Relaxed structures: Pm-3m MgPd(110) on Cmcm ZrSi2(001)

6 cells of MgPd(110) on 3 of ZrSi2(001), with [001] along [310]; the film is strained by +1.5% and −3.8% in the plane and +1.3% along its normal. The learned potential PET-MAD placed the film on the substrate, for up to three pairs of terminations. DFT then relaxed up to 6 Å on each side of the interface, with the rest of the substrate held and the rest of the film rigid, and the same atoms of each slab alone.

The interface (36 Mg, 36 Pd, 42 Si and 21 Zr atoms), relaxed in r2SCAN+rVV10:
135
Lattice="5.523 7.4057 0 -5.523 7.4057 0 0 0 38.4" pbc="T T F"
Si -3.678 6.881 6.842
Si 0.004 6.881 6.842
Si 3.686 6.881 6.842
Zr 0.001 1.543 7.084
Zr -1.84 8.949 7.084
Zr 1.842 8.949 7.084
Si -1.838 3.62 7.152
Si 1.845 3.62 7.152
Si 0.004 11.026 7.152
Si 0.002 3.703 8.797
Zr -1.84 5.863 8.763
Zr 1.842 5.863 8.763
Si -3.681 8.134 8.838
Si 0.001 8.134 8.838
Si 3.683 8.134 8.838
Si -1.839 11.109 8.797
Si 1.843 11.109 8.797
Zr 0.001 13.268 8.763
Zr 0 1.568 10.679
Si -1.838 3.712 10.696
Si 1.844 3.712 10.696
Si -3.682 6.602 10.655
Si 0.001 6.602 10.655
Si 3.683 6.602 10.655
Zr -1.841 8.974 10.679
Zr 1.841 8.974 10.679
Si 0.003 11.118 10.696
Si 0 3.704 12.491
Zr -1.841 5.84 12.491
Zr 1.841 5.84 12.491
Si -3.682 8.176 12.491
Si 0 8.176 12.491
Si 3.682 8.176 12.491
Si -1.841 11.11 12.491
Si 1.841 11.11 12.491
Zr 0 13.246 12.491
Zr 0.004 1.541 14.327
Si -1.832 3.722 14.349
Si 1.841 3.706 14.299
Si -3.675 6.583 14.324
Si 0.003 6.622 14.32
Si 3.687 6.603 14.309
Zr -1.839 8.948 14.332
Zr 1.843 8.951 14.319
Si -0.017 11.122 14.353
Si 0.021 3.711 16.142
Zr 1.85 5.873 16.119
Si -3.67 8.077 16.137
Si 3.667 8.108 16.137
Si 1.825 11.1 16.051
Zr -1.809 5.888 16.221
Si 0.016 8.156 16.166
Si -1.873 11.11 16.179
Zr -0.014 13.274 16.191
Zr 0.002 1.497 17.832
Zr -1.864 8.918 17.95
Zr 1.877 8.979 17.892
Si 1.759 3.647 17.954
Si -0.198 10.996 17.963
Si -1.472 3.668 18.079
Si 0.065 6.823 18.1
Si 3.699 6.793 18.1
Si -3.68 6.921 18.216
Pd 1.907 12.013 18.353
Pd 1.904 5.738 19.219
Pd 0.124 3.409 20.067
Mg -1.378 5.741 20.084
Mg -0.243 13.11 20.069
Pd 3.891 8.028 20.212
Pd 0.249 10.493 20.262
Mg -2.473 10.878 20.349
Mg 1.034 7.923 20.539
Mg -4.256 8.318 20.481
Mg 2.93 10.509 20.457
Pd -1.589 8.312 20.616
Mg 1.133 4.57 22.363
Mg -0.666 2.052 22.473
Mg 2.992 6.911 22.496
Mg 1.202 11.9 22.504
Pd -1.573 4.533 22.583
Mg -2.605 6.977 22.64
Pd 2.054 9.362 22.623
Pd -3.411 9.539 22.629
Pd -1.518 11.944 22.561
Pd 0.18 14.36 22.562
Pd 0.116 6.932 22.727
Mg -0.653 9.485 22.679
Pd 0.254 3.281 24.783
Pd -3.478 5.725 24.826
Pd 2.062 5.723 24.766
Mg -4.394 8.217 24.809
Pd 3.902 8.212 24.781
Mg -2.511 10.709 24.827
Pd 0.282 10.687 24.848
Mg 3.02 10.674 24.799
Mg -0.697 13.15 24.831
Mg -0.713 5.718 24.88
Pd -1.639 8.219 24.869
Mg 1.148 8.186 24.856
Mg -0.693 2.038 27.07
Pd -1.613 4.507 27.07
Mg 1.148 4.507 27.07
Mg -2.534 6.975 27.07
Pd 0.228 6.975 27.07
Mg 2.989 6.975 27.07
Pd -3.454 9.444 27.07
Mg -0.693 9.444 27.07
Pd 2.069 9.444 27.07
Pd -1.613 11.913 27.07
Mg 1.148 11.913 27.07
Pd 0.228 14.381 27.07
Pd 0.227 3.275 29.315
Pd -3.455 5.743 29.315
Mg -0.694 5.743 29.279
Pd 2.068 5.743 29.315
Mg -4.376 8.212 29.279
Pd -1.614 8.212 29.315
Mg 1.147 8.212 29.279
Pd 3.909 8.212 29.315
Mg -2.535 10.68 29.279
Pd 0.227 10.68 29.315
Mg 2.988 10.68 29.279
Mg -0.694 13.149 29.279
Pd -1.619 4.515 31.401
Pd 0.222 6.984 31.401
Pd -3.46 9.453 31.401
Pd 2.063 9.453 31.401
Pd -1.619 11.921 31.401
Pd 0.222 14.39 31.401
Mg -0.699 2.049 31.639
Mg 1.142 4.518 31.639
Mg -2.54 6.986 31.639
Mg 2.983 6.986 31.639
Mg -0.699 9.455 31.639
Mg 1.142 11.923 31.639

The strained slab of Pm-3m MgPd(110) alone (36 Mg and 36 Pd atoms), relaxed in r2SCAN+rVV10:
72
Lattice="5.523 7.4057 0 -5.523 7.4057 0 0 0 25.6" pbc="T T F"
Mg -0.685 5.729 7.016
Mg -4.367 8.197 7.016
Mg 1.156 8.198 7.016
Mg -2.526 10.666 7.016
Mg 2.998 10.666 7.016
Mg -0.685 13.135 7.016
Pd 0.236 3.26 7.341
Pd -3.447 5.728 7.341
Pd 2.077 5.729 7.341
Pd -1.605 8.197 7.341
Pd 3.918 8.197 7.341
Pd 0.236 10.666 7.341
Pd -1.603 4.492 9.392
Pd 0.238 6.961 9.392
Pd -3.444 9.43 9.392
Pd 2.079 9.429 9.392
Pd -1.603 11.898 9.392
Pd 0.238 14.367 9.392
Mg -0.682 2.024 9.459
Mg 1.159 4.492 9.459
Mg -2.523 6.961 9.459
Mg 3 6.961 9.459
Mg -0.682 9.429 9.459
Mg 1.159 11.898 9.46
Pd 0.239 3.257 11.697
Pd -3.443 5.726 11.697
Mg -0.682 5.726 11.651
Pd 2.08 5.726 11.697
Mg -4.364 8.194 11.651
Pd -1.602 8.194 11.697
Mg 1.159 8.194 11.651
Pd 3.921 8.194 11.697
Mg -2.523 10.663 11.651
Pd 0.239 10.662 11.697
Mg 3 10.663 11.651
Mg -0.682 13.131 11.651
Mg -0.681 2.022 13.92
Pd -1.602 4.491 13.92
Mg 1.16 4.491 13.92
Mg -2.522 6.959 13.92
Pd 0.239 6.959 13.92
Mg 3.001 6.959 13.92
Pd -3.443 9.428 13.92
Mg -0.681 9.428 13.92
Pd 2.08 9.428 13.92
Pd -1.602 11.896 13.92
Mg 1.16 11.896 13.92
Pd 0.239 14.365 13.92
Mg -0.683 5.727 16.128
Mg -4.365 8.195 16.128
Mg 1.158 8.195 16.128
Mg -2.524 10.664 16.128
Mg 2.999 10.664 16.128
Mg -0.683 13.132 16.128
Pd 0.238 3.258 16.165
Pd -3.444 5.727 16.165
Pd 2.079 5.727 16.165
Pd -1.603 8.195 16.165
Pd 3.921 8.195 16.165
Pd 0.238 10.664 16.165
Pd -1.608 4.499 18.251
Pd 0.233 6.968 18.251
Pd -3.449 9.436 18.251
Pd 2.074 9.436 18.251
Pd -1.608 11.905 18.251
Pd 0.233 14.373 18.251
Mg -0.687 2.033 18.488
Mg 1.154 4.501 18.488
Mg -2.528 6.97 18.488
Mg 2.995 6.97 18.488
Mg -0.687 9.438 18.488
Mg 1.154 11.907 18.488
